Relaxed point defects in Sc4ZnSnS12In2 (P21)

Each is one defect in a periodic cell, named by the atoms that it adds and removes. Nearby atoms may have rearranged, and its site needn't be the most stable one. Unless it was free, the lattice is the bulk crystal's, which may come from another functional.

Sn in place of one Sc atom (In8S48Sc15Sn5Zn4, charge +1), relaxed in r2SCAN:
80
Lattice="-7.6511 0 10.3548 7.6653 0 10.3519 -7.6582 12.5898 0.0014" pbc="T T T"
S -0.983 1.382 0.197
Sc -4.845 7.731 1.464
S -6.697 7.498 3.306
S -2.866 7.503 3.273
S -2.867 2.25 3.431
S 0.981 2.251 3.445
Sc -2.812 4.895 3.586
In -0.95 2.452 4.947
In -4.779 2.477 4.957
S -6.724 11.212 5.056
S -4.784 4.943 5.223
S -10.579 11.264 5.17
S -0.948 4.927 5.293
In -6.691 8.726 5.412
In -2.88 8.768 5.353
Sc -8.512 11.175 6.806
Sc -4.835 11.206 6.757
S -8.626 8.548 6.921
S -4.767 8.569 6.919
S -0.972 8.561 6.916
S -0.96 1.203 7.047
S -4.78 1.201 7.069
S 2.881 1.214 7.067
S -6.683 11.326 8.628
S -10.538 11.41 8.62
S -2.876 11.4 8.597
S -6.772 4 8.718
S 0.885 3.993 8.712
S -2.801 4.061 8.739
Sc 0.909 1.336 8.893
Sc -6.781 1.383 8.93
Sc -2.779 1.479 8.92
Sc 4.845 1.46 8.879
Sn -4.797 3.845 10.066
Sn 2.852 3.834 10.061
S -6.678 7.666 10.142
S -2.863 7.742 10.119
S 0.996 7.663 10.142
S -10.531 7.761 10.126
Zn -8.612 3.701 10.21
Zn -0.931 3.699 10.214
Zn -6.695 9.97 10.489
Zn 0.99 9.964 10.486
S -0.952 1.382 10.556
S -4.776 1.475 10.569
S 2.886 1.462 10.564
Sn -2.834 10.106 10.63
Sn -10.498 10.119 10.67
Sc -8.545 7.601 11.791
Sc -0.874 7.603 11.789
Sc -4.84 7.735 11.793
S -4.829 10.342 11.948
S -12.496 10.348 11.977
S -8.513 10.28 11.986
S -0.85 10.286 11.951
S -8.61 5.025 12.08
S -0.946 5.03 12.08
S -4.769 5.106 12.104
S 2.89 5.098 12.102
S -6.689 7.495 13.645
S -2.858 7.512 13.615
S 0.969 2.239 13.783
S -2.878 2.268 13.791
Sc -6.744 4.868 13.932
Sc -2.802 4.902 13.938
Sc 0.919 4.869 13.932
In -0.954 2.457 15.295
In -4.769 2.51 15.352
S -6.666 11.227 15.408
S -10.508 11.255 15.467
S -0.938 4.93 15.646
S -4.779 4.988 15.569
In -6.727 8.724 15.733
In -2.834 8.759 15.693
Sc -8.611 11.185 17.12
Sn -4.85 11.228 17.141
S -4.772 8.632 17.261
S -0.941 1.207 17.395
S -6.66 11.344 18.976
S -2.802 4.06 19.091

Sn in place of one Sc atom (In8S48Sc15Sn5Zn4, charge -1), relaxed in r2SCAN:
80
Lattice="-7.6511 0 10.3548 7.6653 0 10.3519 -7.6582 12.5898 0.0014" pbc="T T T"
S -0.923 1.396 0.186
Sc -4.849 7.751 1.472
S -6.693 7.518 3.317
S -2.858 7.504 3.274
S -2.868 2.271 3.427
S 0.978 2.244 3.468
Sc -2.818 4.901 3.589
In -0.963 2.442 4.967
In -4.777 2.484 4.971
S -6.7 11.217 5.022
S -10.555 11.228 5.109
S -4.786 4.959 5.226
S -0.95 4.923 5.303
In -6.689 8.754 5.422
In -2.844 8.767 5.357
Sc -8.566 11.158 6.742
Sc -4.829 11.195 6.742
S -8.645 8.513 6.881
S -4.745 8.533 6.892
S -0.96 8.54 6.935
S -4.806 1.211 7.047
S -1.059 1.157 7.02
S 3.008 1.172 7.039
S -6.704 11.092 8.515
S -10.528 11.406 8.601
S -2.873 11.413 8.603
S -6.792 4.023 8.699
S -2.837 4.103 8.726
S 0.869 4.186 8.822
Sc -6.763 1.341 8.869
Sc -2.83 1.48 8.897
Sc 4.873 1.49 8.896
Sn 0.876 1.242 9.024
Sn -4.827 3.849 10.044
Sn 2.867 3.855 10.068
S -10.53 7.743 10.137
S -2.865 7.74 10.136
Zn -8.603 3.703 10.203
Zn -0.981 3.733 10.225
S -6.678 7.575 10.17
S 0.978 7.701 10.171
Zn -6.705 9.888 10.44
Zn 0.959 10.009 10.501
S -4.827 1.484 10.554
Sn -10.492 10.116 10.623
Sn -2.847 10.113 10.619
S -1.195 1.472 10.697
S 3.13 1.559 10.728
Sc -8.546 7.585 11.815
Sc -0.885 7.63 11.821
Sc -4.842 7.712 11.821
S -8.506 10.255 11.948
S -4.861 10.32 11.92
S -0.886 10.299 11.981
S -12.478 10.363 11.961
S -8.601 5.012 12.097
S -4.776 5.083 12.112
S -0.959 5.07 12.105
S 2.908 5.141 12.118
S -2.881 7.503 13.626
S -6.69 7.493 13.676
S -2.875 2.276 13.76
S 0.986 2.271 13.762
Sc -2.802 4.903 13.943
Sc 0.926 4.893 13.928
Sc -6.739 4.86 13.953
In -0.948 2.438 15.265
In -4.747 2.479 15.359
S -6.694 11.203 15.408
S -10.486 11.229 15.464
S -0.934 4.913 15.646
S -4.773 4.962 15.579
In -2.89 8.766 15.709
In -6.688 8.734 15.78
Sc -8.554 11.175 17.125
Sc -4.828 11.204 17.119
S -4.769 8.552 17.289
S -0.925 1.205 17.366
S -6.686 11.333 18.977
S -2.783 4.104 19.089

Sn in place of one In atom (In7S48Sc16Sn5Zn4, charge +1), relaxed in r2SCAN:
80
Lattice="-7.6511 0 10.3548 7.6653 0 10.3519 -7.6582 12.5898 0.0014" pbc="T T T"
S -0.958 1.388 0.212
Sc -4.852 7.739 1.457
S -6.702 7.495 3.305
S -2.871 7.503 3.271
S -2.867 2.257 3.429
S 1.004 2.213 3.479
Sc -2.829 4.908 3.575
In -4.779 2.473 4.981
In -0.986 2.459 4.976
S -6.702 11.205 5.057
S -10.522 11.263 5.14
S -4.787 4.951 5.212
S -0.941 4.928 5.281
In -6.7 8.726 5.411
In -2.867 8.78 5.35
Sc -4.835 11.15 6.748
Sc -8.559 11.158 6.775
S -8.623 8.539 6.922
S -4.767 8.543 6.91
S -0.975 8.54 6.916
S 2.879 1.235 7.024
S -4.78 1.211 7.072
S -0.96 1.201 7.052
S -6.677 11.346 8.614
S -10.528 11.394 8.608
S -2.882 11.411 8.596
S -6.775 3.99 8.709
S 0.874 3.991 8.71
S -2.815 4.055 8.728
Sc -6.743 1.311 8.903
Sc 0.863 1.328 8.918
Sc -2.819 1.441 8.893
Sc 4.893 1.453 8.911
Sn 2.852 3.826 10.044
Sn -4.807 3.836 10.051
S -10.527 7.746 10.136
S -2.873 7.759 10.132
Zn -8.593 3.696 10.199
Zn -0.958 3.698 10.19
S -6.68 7.684 10.153
S 0.973 7.662 10.155
S 2.885 1.453 10.536
Zn -6.694 10 10.485
Zn 0.955 9.976 10.49
S -0.981 1.39 10.562
S -4.774 1.469 10.583
Sn -10.5 10.117 10.644
Sn -2.847 10.131 10.638
Sc -8.547 7.63 11.799
Sc -0.887 7.628 11.799
Sc -4.844 7.753 11.801
S -12.499 10.342 11.961
S -8.523 10.283 11.981
S -0.875 10.283 11.982
S -4.84 10.354 11.964
S -8.603 5.02 12.08
S -0.956 5.018 12.075
S -4.772 5.098 12.106
S 2.886 5.091 12.09
S -2.879 7.508 13.643
S -6.681 7.497 13.674
S -2.903 2.228 13.831
S 0.965 2.243 13.787
Sc -6.781 4.921 13.894
Sc 0.929 4.878 13.921
Sc -2.768 4.953 13.896
Sn -4.773 2.516 15.341
In -0.92 2.464 15.332
S -6.695 11.218 15.416
S -10.515 11.257 15.485
S -4.778 4.911 15.606
S -0.95 4.932 15.635
In -2.86 8.796 15.724
In -6.691 8.751 15.777
Sc -8.554 11.159 17.129
Sc -4.829 11.192 17.127
S -4.761 8.546 17.272
S -0.944 1.202 17.406
S -6.689 11.323 18.982
S -2.794 4.056 19.089

Sn in place of one In atom (In7S48Sc16Sn5Zn4, charge -1), relaxed in r2SCAN:
80
Lattice="-7.6511 0 10.3548 7.6653 0 10.3519 -7.6582 12.5898 0.0014" pbc="T T T"
S -0.971 1.412 0.33
Sc -4.857 7.757 1.506
S -6.713 7.473 3.342
S -2.875 7.537 3.322
S -2.851 2.293 3.424
S 0.954 2.279 3.429
Sc -2.825 4.921 3.617
In -4.818 2.464 4.912
In -0.953 2.476 4.943
S -6.698 11.229 5.063
S -10.521 11.277 5.138
S -4.818 4.937 5.207
S -0.944 4.945 5.318
In -6.681 8.752 5.414
In -2.85 8.825 5.399
Sc -8.558 11.179 6.773
Sc -4.837 11.232 6.782
S -8.624 8.557 6.908
S -4.768 8.585 6.933
S -4.816 1.241 7.038
S -0.952 1.215 7.025
S 2.918 1.235 7.04
S -0.969 8.573 6.968
S -6.699 11.347 8.63
S -10.521 11.415 8.611
S 0.909 4.011 8.718
S -2.834 4.076 8.735
S -2.908 11.384 8.661
Sc -2.822 1.476 8.848
S -6.797 3.99 8.765
Sc 0.922 1.352 8.859
Sc 4.931 1.437 8.934
Sc -6.826 1.314 8.952
Sn -4.82 3.822 10.084
Sn 2.876 3.822 10.08
Zn -0.947 3.71 10.172
S -6.69 7.714 10.194
S 0.984 7.693 10.193
S -10.528 7.789 10.174
S -2.883 7.77 10.172
Zn -8.605 3.707 10.277
S -4.756 1.448 10.541
S -0.965 1.4 10.497
S 2.878 1.447 10.539
Zn -6.705 10.021 10.515
Zn 0.96 9.991 10.541
Sn -2.853 10.129 10.695
Sn -10.505 10.155 10.664
Sc -0.89 7.621 11.844
Sc -8.548 7.643 11.854
Sc -4.849 7.754 11.855
S -0.951 5.064 12.022
S -8.533 10.329 12.008
S -0.875 10.295 12.025
S -12.491 10.374 12.003
S -4.853 10.367 12.008
S -8.604 5.075 12.121
S -4.798 5.149 12.091
S 2.927 5.153 12.083
S -3.1 2.342 13.42
S 1.219 2.335 13.408
S -6.691 7.531 13.71
S -2.854 7.478 13.658
Sc -2.788 4.798 13.89
Sc 0.909 4.779 13.876
Sc -6.723 4.892 13.966
Sn -0.941 1.799 14.778
In -4.725 2.463 15.273
S -0.935 4.351 15.498
S -10.497 11.293 15.542
S -6.711 11.255 15.465
S -4.74 4.935 15.565
In -2.867 8.8 15.701
In -6.706 8.786 15.809
Sc -4.825 11.237 17.139
S -4.751 8.587 17.275
Sc -8.547 11.258 17.254
S -0.945 1.185 17.58
S -6.636 11.312 19.034
S -2.776 4.054 19.133

In in place of one S atom (In9S47Sc16Sn4Zn4, charge +1), relaxed in r2SCAN:
80
Lattice="-7.6511 0 10.3548 7.6653 0 10.3519 -7.6582 12.5898 0.0014" pbc="T T T"
S -0.993 1.372 0.225
Sc -4.78 7.632 1.506
S -6.652 7.49 3.337
S -2.816 7.471 3.272
S -2.848 2.201 3.414
S 1.015 2.234 3.41
Sc -2.838 4.851 3.498
In -0.923 2.376 4.902
In -4.735 2.437 4.974
S -6.674 11.197 5.061
S -10.516 11.255 5.141
S -4.709 4.917 5.237
S -0.934 4.872 5.267
In -2.892 8.781 5.31
In -6.679 8.726 5.437
Sc -8.556 11.162 6.747
Sc -4.785 11.172 6.749
S -0.929 8.539 6.836
S -8.61 8.547 6.937
S -4.732 8.539 6.923
S -4.773 1.214 7.088
S -0.889 1.229 7.069
S 2.855 1.211 7.07
In -0.386 5.99 8.12
S -6.669 11.198 8.617
S -10.501 11.376 8.615
S -2.857 11.407 8.602
S -6.822 3.966 8.723
S -2.867 4.045 8.839
Sc 0.995 1.056 8.906
Sc -6.804 1.306 8.93
Sc -2.812 1.407 8.854
Sc 4.792 1.542 8.955
Sn 2.546 4.032 9.724
Sn -4.916 3.784 10.113
S -6.626 7.603 10.145
S -10.505 7.706 10.122
S -2.785 7.72 10.14
Zn -8.679 3.68 10.208
S 0.995 7.681 10.19
S -0.916 1.388 10.513
S 2.813 1.573 10.506
Zn -6.661 9.9 10.518
Zn 1.007 10.012 10.532
S -4.769 1.415 10.571
Zn -1.37 3.572 10.569
Sn -10.477 10.068 10.645
Sn -2.806 10.112 10.616
Sc -8.512 7.567 11.778
Sc -4.802 7.693 11.808
Sc -0.858 7.668 11.892
S -8.493 10.236 11.972
S -12.451 10.29 11.989
S -4.797 10.296 11.952
S -0.85 10.298 11.991
S -8.561 5.003 12.084
S 2.929 5.044 12.069
S -4.722 5.067 12.137
S -0.9 5.068 12.121
S -6.657 7.483 13.643
S -2.848 7.503 13.657
S 1.008 2.231 13.798
S -2.811 2.286 13.814
Sc -6.706 4.857 13.924
Sc 1.043 4.852 13.928
Sc -2.752 4.912 14.027
In -4.743 2.468 15.324
In -0.884 2.476 15.341
S -6.68 11.264 15.425
S -10.477 11.247 15.481
S -4.773 4.944 15.613
S -0.854 4.945 15.662
In -6.62 8.809 15.676
In -2.844 8.778 15.738
Sc -4.813 11.21 17.147
Sc -8.535 11.237 17.154
S -4.77 8.556 17.265
S -0.968 1.209 17.42
S -6.676 11.31 18.992
S -2.799 4.04 19.077

In in place of one S atom (In9S47Sc16Sn4Zn4, charge +3), loosely relaxed in r2SCAN:
80
Lattice="-7.6511 0 10.3548 7.6653 0 10.3519 -7.6582 12.5898 0.0014" pbc="T T T"
Sc -4.869 7.722 1.68
S -6.789 7.465 3.339
S -2.853 7.485 3.293
S -2.898 2.207 3.378
S 0.974 2.227 3.391
Sc -2.831 4.852 3.58
In -4.786 2.441 4.928
In -0.974 2.379 4.872
S -6.735 11.149 5.046
S -10.597 11.195 5.143
S -4.781 4.917 5.217
S -0.969 4.849 5.312
In -2.889 8.745 5.384
In -6.698 8.684 5.457
Sc -8.595 11.122 6.738
Sc -4.826 11.148 6.719
S -4.772 8.517 6.944
S -0.969 8.514 6.929
S -0.953 1.18 7.018
S 2.842 1.187 7.046
S -8.653 8.495 6.952
S -4.793 1.241 7.065
S -6.714 11.194 8.602
S -10.567 11.35 8.589
S -2.93 11.426 8.62
S -6.743 3.941 8.749
Sc 0.898 1.044 8.789
S -2.815 4.02 8.85
Sc -6.784 1.299 8.928
Sc -2.823 1.41 8.853
Sc 4.847 1.514 8.877
Sn 3.044 4.263 9.791
Sn -4.838 3.755 10.141
S -6.727 7.575 10.111
S -10.695 7.703 10.099
S -2.886 7.723 10.109
S 0.954 7.759 10.196
Zn -8.51 3.61 10.271
S 2.698 1.934 10.356
S -0.913 1.322 10.489
Zn -6.744 9.876 10.488
S 6.651 1.312 10.56
S -4.766 1.374 10.576
Zn -1.407 3.497 10.61
Sn -10.584 10.118 10.645
Sn -2.893 10.104 10.622
Zn 0.929 10.118 10.589
Sc -8.557 7.516 11.775
Sc -4.883 7.679 11.753
Sc -1.019 7.599 11.851
S -8.587 10.176 11.941
S -4.898 10.284 11.939
S -0.941 10.239 12.016
S -12.522 10.351 12.038
S -8.611 4.976 12.101
S -0.94 5.034 12.122
S 2.919 5.123 12.083
S -4.769 5.058 12.159
S -6.722 7.456 13.614
S -2.937 7.454 13.619
S 0.956 2.21 13.764
S -2.871 2.264 13.79
Sc -6.768 4.838 13.965
Sc 0.946 4.816 13.952
Sc -2.807 4.869 14.029
In -4.796 2.437 15.307
In -0.939 2.416 15.31
S -6.713 11.238 15.429
S -10.512 11.218 15.481
In -6.86 8.798 15.617
In -2.757 8.751 15.645
S -4.808 4.927 15.676
S -0.913 4.895 15.67
S -4.832 8.492 17.128
Sc -8.597 11.168 17.166
Sc -4.88 11.323 17.16
S -0.959 1.175 17.406
In -5.126 6.717 18.856
S -2.504 4.051 18.995
S -6.697 11.299 18.993

In in place of one S atom (In9S47Sc16Sn4Zn4, charge +5), loosely relaxed in r2SCAN:
80
Lattice="-7.6511 0 10.3548 7.6653 0 10.3519 -7.6582 12.5898 0.0014" pbc="T T T"
Sc -4.701 7.681 1.543
S -2.775 7.501 3.238
S 0.961 2.191 3.349
S -3.001 2.303 3.324
S -6.69 7.481 3.29
Sc -2.895 4.994 3.758
In -0.917 2.397 4.859
In -4.901 2.504 5.015
S -6.688 11.195 5.016
S -10.509 11.302 5.038
In -3.065 8.886 5.187
S -0.985 4.822 5.359
S -4.804 4.938 5.42
In -6.681 8.72 5.408
S -0.832 8.571 6.459
Sc -8.55 11.17 6.715
Sc -4.836 11.208 6.724
S -8.644 8.53 6.874
S -4.742 8.548 6.899
S -0.913 1.203 7.009
S -4.744 1.211 7.076
S 2.871 1.229 7.111
S -2.835 11.273 8.537
S -6.697 11.205 8.576
S -10.529 11.361 8.557
S -6.782 3.899 8.742
S -2.81 4.032 8.838
Sc 0.967 1.048 8.857
Sc -6.728 1.316 8.928
Sc 4.878 1.296 8.9
Sc -2.755 1.421 8.863
S -6.693 7.556 9.932
S -10.63 7.707 10.035
Sn -4.832 3.733 10.109
S -2.784 7.692 10.052
Zn -8.461 3.546 10.317
S 0.951 7.578 10.292
Zn -6.705 9.835 10.424
S -0.843 1.407 10.505
S 2.873 1.001 10.639
S 6.754 1.191 10.571
S -4.729 1.347 10.553
Zn -1.389 3.581 10.604
Sn -10.494 10.076 10.591
Sn -2.858 10.059 10.616
Zn 0.941 10.161 10.847
Sn 3.725 3.107 11.328
Sc -8.536 7.479 11.585
Sc -4.872 7.596 11.595
Sc -1.065 7.562 11.936
S -8.506 10.152 11.903
S -4.879 10.192 11.896
S -8.681 4.949 12.146
S -4.799 5.021 12.125
S -0.973 10.238 12.108
S -12.414 10.286 12.063
S -0.966 5.027 12.222
S 2.738 5.057 12.253
S -6.711 7.422 13.434
S -3.011 7.438 13.599
S -2.916 2.226 13.795
S 0.911 2.293 13.8
Sc -6.779 4.831 13.954
Sc -2.882 4.849 14.055
Sc 0.867 4.896 14.145
In -6.671 9.133 15.083
In -4.836 2.442 15.322
In -1.018 2.435 15.314
S -10.514 11.323 15.409
S -6.676 11.531 15.351
In -2.645 8.858 15.496
S -4.871 4.911 15.631
S -1.039 4.892 15.782
S -4.862 8.587 16.816
Sc -8.592 11.263 17.028
Sc -4.752 11.288 17.028
S -0.926 1.197 17.432
In -6.666 8.516 18.479
S -6.672 11.07 18.985
S -2.915 3.838 19.633

In in place of one S atom (In9S47Sc16Sn4Zn4, charge -1), relaxed in r2SCAN:
80
Lattice="-7.6511 0 10.3548 7.6653 0 10.3519 -7.6582 12.5898 0.0014" pbc="T T T"
S -0.961 1.423 0.223
Sc -4.813 7.63 1.499
S -2.86 7.448 3.295
S -2.855 2.176 3.392
S 1.024 2.174 3.397
S -6.663 7.486 3.352
Sc -2.848 4.823 3.471
In -0.916 2.343 4.888
In -4.763 2.416 4.928
S -6.674 11.148 5.109
S -0.931 4.837 5.177
S -4.724 4.894 5.222
S -10.516 11.212 5.187
In -2.874 8.729 5.367
In -6.685 8.687 5.47
Sc -8.572 11.133 6.802
Sc -4.786 11.13 6.803
S -0.95 8.493 6.919
S -0.828 1.14 7.024
S -4.733 1.221 7.037
S -8.606 8.507 6.992
S -4.74 8.482 6.958
S 2.838 1.161 7.119
In 0.187 5.699 7.731
S -7.142 3.968 8.429
S -2.155 4.089 8.499
S -6.674 11.141 8.664
S -2.863 11.363 8.663
S -10.505 11.46 8.663
Sc -2.743 1.659 8.802
Sc -6.737 1.572 8.91
Sc 0.965 1.002 8.966
Sc 4.803 1.493 9
Sn -4.84 4.601 9.449
Sn 2.423 3.841 9.859
Zn -8.718 3.719 10.111
S -10.515 7.721 10.139
S -6.64 7.6 10.227
S -2.845 7.708 10.214
S 0.97 7.653 10.199
S -4.688 2.104 10.291
Zn -1.099 3.597 10.431
Zn 0.975 10 10.512
S -0.916 1.348 10.553
S 2.831 1.402 10.58
Zn -6.667 9.89 10.6
Sn -10.49 10.094 10.643
Sn -2.848 10.082 10.695
Sc -8.542 7.561 11.825
Sc -4.816 7.607 11.949
Sc -0.874 7.616 11.888
S -8.597 5.003 12.037
S -8.532 10.233 12.019
S -12.475 10.275 11.985
S -4.824 10.285 12.041
S -0.856 10.267 12.015
S -0.923 5.037 12.134
S 2.873 5.025 12.081
S -4.733 5.082 12.186
S -6.721 7.481 13.723
S -2.827 7.508 13.72
S 0.925 2.236 13.835
Sc -6.646 4.818 13.821
S -2.847 2.256 13.864
Sc -2.882 4.891 13.965
Sc 0.963 4.853 13.953
In -4.779 2.416 15.365
In -0.951 2.519 15.429
S -10.485 11.194 15.539
S -6.682 11.236 15.485
S -0.941 4.986 15.638
S -4.839 4.889 15.663
In -2.847 8.745 15.808
In -6.652 8.786 15.768
Sc -8.519 11.204 17.233
Sc -4.816 11.226 17.221
S -4.773 8.549 17.331
S -1.01 1.151 17.433
S -6.658 11.378 19.04
S -2.994 3.999 19.123

In in place of one S atom (In9S47Sc16Sn4Zn4, charge -3), relaxed in r2SCAN:
80
Lattice="-7.6511 0 10.3548 7.6653 0 10.3519 -7.6582 12.5898 0.0014" pbc="T T T"
S -0.962 1.38 0.168
Sc -4.854 7.598 1.472
S -2.878 7.376 3.266
S -2.851 2.104 3.371
S 1.004 2.127 3.36
Sc -2.845 4.771 3.446
S -6.636 7.396 3.365
In -0.917 2.282 4.879
In -4.767 2.351 4.899
S -4.729 4.82 5.186
S -0.938 4.76 5.162
S -10.501 11.19 5.248
S -6.657 11.157 5.159
In -2.859 8.691 5.321
In -6.649 8.698 5.417
Sc -8.524 11.075 6.846
Sc -4.671 11.116 6.824
S -4.714 8.455 6.92
S -0.927 8.486 6.856
S -0.82 1.094 7.027
S -4.707 1.206 7.038
S -8.561 8.466 6.981
S 2.807 1.171 7.069
In 0.267 5.775 7.726
S -7.105 3.972 8.462
S -2.108 4.069 8.482
S -2.85 11.381 8.504
S -6.63 11.101 8.728
S -10.499 11.431 8.682
Sc -2.707 1.653 8.793
Sc 4.825 1.378 8.877
Sc -6.709 1.561 8.9
Sc 0.988 0.955 8.952
Sn -4.802 4.627 9.479
Sn 2.454 3.793 9.805
Zn -8.739 3.674 10.079
S -10.533 7.681 10.116
S -6.634 7.616 10.233
S 0.929 7.675 10.193
S -4.651 2.102 10.28
Zn -1.093 3.6 10.439
S -2.885 8.248 10.413
S -0.889 1.343 10.545
S 2.873 1.363 10.529
Sn -10.507 10.048 10.646
Zn 0.924 10.025 10.613
Zn -6.637 9.898 10.736
Sn -2.885 10.771 11.253
Sc -8.535 7.525 11.798
Sc -0.946 7.8 11.911
S -8.609 4.953 12.005
S 2.878 4.977 12.035
Sc -4.793 7.753 11.984
S -12.454 10.23 12.011
S -8.586 10.185 12.045
S -0.935 5.064 12.105
S -4.734 5.102 12.167
S -0.58 10.189 12.385
S -5.146 10.148 12.499
S -6.795 7.374 13.744
S -2.854 2.216 13.807
S 0.946 2.185 13.771
Sc -6.647 4.788 13.784
S -2.833 7.458 13.789
Sc 0.951 4.819 13.899
Sc -2.873 4.872 13.9
In -4.787 2.386 15.307
In -0.942 2.469 15.346
S -10.47 11.145 15.425
S -6.683 11.298 15.528
S -4.837 4.843 15.622
S -0.934 4.919 15.601
In -6.658 8.857 15.651
In -2.839 8.73 15.843
S -4.82 8.539 17.293
Sc -8.608 11.202 17.255
Sc -4.852 11.202 17.266
S -0.933 1.174 17.378
S -2.977 3.943 19.057
S -6.677 11.37 19.088

In in place of one S atom (In9S47Sc16Sn4Zn4, charge +2, atomic moments summing to 0.7 μB), loosely relaxed in r2SCAN:
80
Lattice="-7.6511 0 10.3548 7.6653 0 10.3519 -7.6582 12.5898 0.0014" pbc="T T T"
Sc -4.853 7.625 1.542
S -6.746 7.493 3.287
S -2.865 7.482 3.253
S -2.876 2.222 3.442
S 0.997 2.282 3.475
Sc -2.844 4.869 3.589
In -0.964 2.422 4.948
In -4.778 2.473 4.972
S -6.721 11.226 5.032
S -10.564 11.314 5.108
S -4.765 4.945 5.268
S -0.977 4.901 5.337
In -2.884 8.792 5.316
In -6.7 8.753 5.381
Sc -8.588 11.181 6.724
Sc -4.823 11.175 6.715
S -8.658 8.557 6.869
S -4.774 8.552 6.876
S -0.967 8.556 6.866
S -0.923 1.223 7.091
S 2.822 1.222 7.126
S -4.8 1.265 7.101
S -6.716 11.169 8.594
S -10.552 11.367 8.581
S -2.904 11.388 8.582
S -6.819 3.946 8.786
Sc 0.937 1.012 8.923
Sc -2.831 1.422 8.887
S -2.878 4.039 8.861
Sc -6.813 1.292 8.956
Sc 4.81 1.466 8.97
Sn 2.586 3.902 9.899
S -10.615 7.644 10.056
S -6.699 7.553 10.109
S 1.001 7.626 10.096
S -2.876 7.689 10.078
Sn -4.898 3.761 10.168
Zn -8.641 3.621 10.274
S -0.934 1.379 10.544
Zn -6.721 9.852 10.482
Zn 0.971 9.972 10.467
S 6.661 1.312 10.609
S -4.785 1.383 10.601
S 2.799 1.488 10.561
Zn -1.417 3.566 10.578
Sn -10.555 10.041 10.589
Sn -2.869 10.068 10.582
Sc -8.557 7.514 11.756
Sc -0.934 7.593 11.762
Sc -4.856 7.665 11.751
S -8.574 10.172 11.916
S -0.884 10.215 11.925
S -4.862 10.268 11.917
S -12.513 10.263 11.951
S -8.602 4.975 12.128
S 2.893 5.03 12.118
S -0.936 5.037 12.15
S -4.77 5.055 12.196
S -6.707 7.488 13.609
S -2.886 7.5 13.581
S 0.95 2.252 13.825
S -2.879 2.333 13.879
Sc -6.791 4.886 13.985
Sc -2.77 4.938 14.049
Sc 0.986 4.868 13.978
In -4.79 2.51 15.412
In -0.931 2.492 15.384
S -6.705 11.297 15.395
S -10.524 11.271 15.456
In -6.805 8.848 15.607
In -2.783 8.862 15.574
S -4.803 5.021 15.724
S -0.903 4.971 15.706
S -4.788 8.592 17.091
Sc -8.584 11.198 17.124
Sc -4.861 11.339 17.124
S -0.985 1.202 17.447
In -4.982 6.371 18.483
S -6.692 11.297 18.957
S -2.795 3.995 19.177

In in place of one S atom (In9S47Sc16Sn4Zn4, charge +4, atomic moments summing to 0.7 μB), relaxed in r2SCAN:
80
Lattice="-7.6511 0 10.3548 7.6653 0 10.3519 -7.6582 12.5898 0.0014" pbc="T T T"
Sc -4.714 7.617 1.583
S -2.765 7.467 3.249
S -6.726 7.511 3.308
S 0.92 2.187 3.399
S -2.95 2.227 3.537
Sc -2.906 4.923 3.716
In -0.938 2.427 4.972
S -6.707 11.192 5.031
In -4.864 2.521 5.091
S -10.517 11.29 5.064
In -3.071 8.858 5.185
S -0.969 4.893 5.33
S -4.797 4.978 5.404
In -6.704 8.721 5.431
S -0.837 8.559 6.463
Sc -8.556 11.184 6.744
Sc -4.84 11.196 6.725
S -8.656 8.531 6.911
S -4.749 8.536 6.899
S -4.761 1.195 7.134
S -0.891 1.199 7.093
S 2.833 1.205 7.068
S -2.831 11.272 8.509
S -6.698 11.179 8.579
S -10.539 11.349 8.586
S -6.744 3.911 8.679
Sc 4.837 1.346 8.8
S -2.803 4.008 8.843
Sc 0.992 1.03 8.916
Sc -6.751 1.328 8.937
Sc -2.754 1.396 8.913
S -6.699 7.547 9.943
Sn -4.837 3.735 10.104
S -10.642 7.698 10.05
S -2.791 7.713 10.06
Zn -8.517 3.622 10.155
S 0.937 7.578 10.306
Zn -6.721 9.828 10.43
S 2.909 1.027 10.538
S 6.701 1.265 10.527
S -4.759 1.358 10.585
S -0.85 1.392 10.561
Zn -1.379 3.57 10.611
Sn -10.516 10.055 10.621
Sn -2.875 10.09 10.606
Zn 0.94 10.166 10.858
Sn 3.931 3.148 11.242
Sc -8.55 7.465 11.595
Sc -4.876 7.602 11.603
Sc -1.075 7.581 11.946
S -8.516 10.14 11.916
S -4.893 10.198 11.896
S -8.68 4.929 12.088
S -4.794 5.024 12.116
S -12.43 10.274 12.087
S -0.989 10.261 12.098
S -0.965 5.042 12.206
S 2.732 5.088 12.205
S -6.71 7.411 13.433
S -3.018 7.446 13.613
S -2.891 2.23 13.787
S 0.972 2.295 13.824
Sc -6.792 4.804 13.938
Sc -2.864 4.849 14.049
Sc 0.921 4.903 14.093
In -6.664 9.104 15.1
In -4.828 2.44 15.295
In -0.978 2.457 15.295
S -10.522 11.297 15.4
S -6.668 11.504 15.352
In -2.652 8.847 15.529
S -4.864 4.91 15.605
S -1.009 4.911 15.75
S -4.868 8.577 16.849
Sc -8.597 11.258 17.017
Sc -4.758 11.288 17.051
S -0.904 1.183 17.39
In -6.689 8.52 18.499
S -6.687 11.073 18.995
S -2.905 3.876 19.368
